Relaxed point defects in CaRb2Zn2Si2H10 (P-1)

Each is one defect in a periodic cell, named by the atoms that it adds and removes. Nearby atoms may have rearranged, and its site needn't be the most stable one. Unless it was free, the lattice is the bulk crystal's, which may come from another functional.

One Zn vacancy (Ca4H40Rb8Si8Zn7), relaxed in r2SCAN:
67
Lattice="4.2143 3.1032 -10.0484 -5.8486 9.9449 0.1584 0.1341 19.9669 -0.0626" pbc="T T T"
Ca 4.266 13.14 -10.043
Ca 1.4 18.102 -9.948
H 3.162 16.976 -9.151
H 0.334 22.105 -9.237
H 2.008 20.061 -8.998
H 0.057 12.277 -8.86
H 2.735 7.127 -8.808
H 1.413 9.957 -8.735
H 2.74 12.29 -8.662
H -0.078 27.179 -8.669
H 2.907 22.487 -8.59
H -1.232 24.768 -8.493
Zn 1.572 21.495 -8.354
H 0.344 17.341 -8.256
Zn 1.379 11.494 -8.198
Zn -1.398 26.372 -8.174
Rb 1.569 24.961 -7.565
Rb 1.508 14.925 -7.506
Rb -1.579 19.239 -7.525
Rb -1.368 29.75 -7.378
H -1.36 15.097 -6.719
Si 1.22 21.552 -5.969
Si 1.207 11.615 -5.788
Si -1.528 26.542 -5.751
H -2.402 16.947 -5.657
H 0.544 22.856 -5.594
H 0.625 12.949 -5.362
Si -1.523 15.772 -5.39
H 0.235 20.566 -5.397
H -2.273 27.775 -5.288
H 0.195 10.698 -5.141
H 1.044 17.374 -5.08
H -2.382 25.477 -5.109
H -1.747 22.182 -4.879
H 1.144 7.6 -4.826
H -1.928 12.295 -4.829
H 0.913 5.314 -4.635
H -2.369 14.832 -4.596
H -2.279 19.945 -4.583
H -2.392 10.073 -4.531
H 1.233 15.13 -4.477
Si 0.194 6.585 -4.23
Si -2.985 11.426 -4.195
Si 0.392 16.348 -4.2
Si -2.786 21.329 -4.205
Rb -0.176 3.361 -2.679
Rb -0.148 13.217 -2.589
Rb -2.979 8.308 -2.39
Rb -3.096 18.317 -2.236
Zn -0.074 6.706 -1.812
Zn -3.078 11.718 -1.773
Zn -0.019 16.707 -1.845
Zn -2.964 21.702 -1.818
H -0.264 18.326 -1.652
H -3.122 23.318 -1.57
H -1.393 15.9 -1.493
H -1.475 5.948 -1.408
H -0.197 8.301 -1.4
H -3.092 13.317 -1.414
H -4.34 20.956 -1.275
H -1.741 11.008 -1.094
H -4.46 11.058 -1.141
H -1.639 21.159 -0.977
H -4.647 16.009 -0.847
H -4.592 26.219 -0.789
Ca 0.05 19.9 -0.191
Ca -2.821 24.953 -0.027
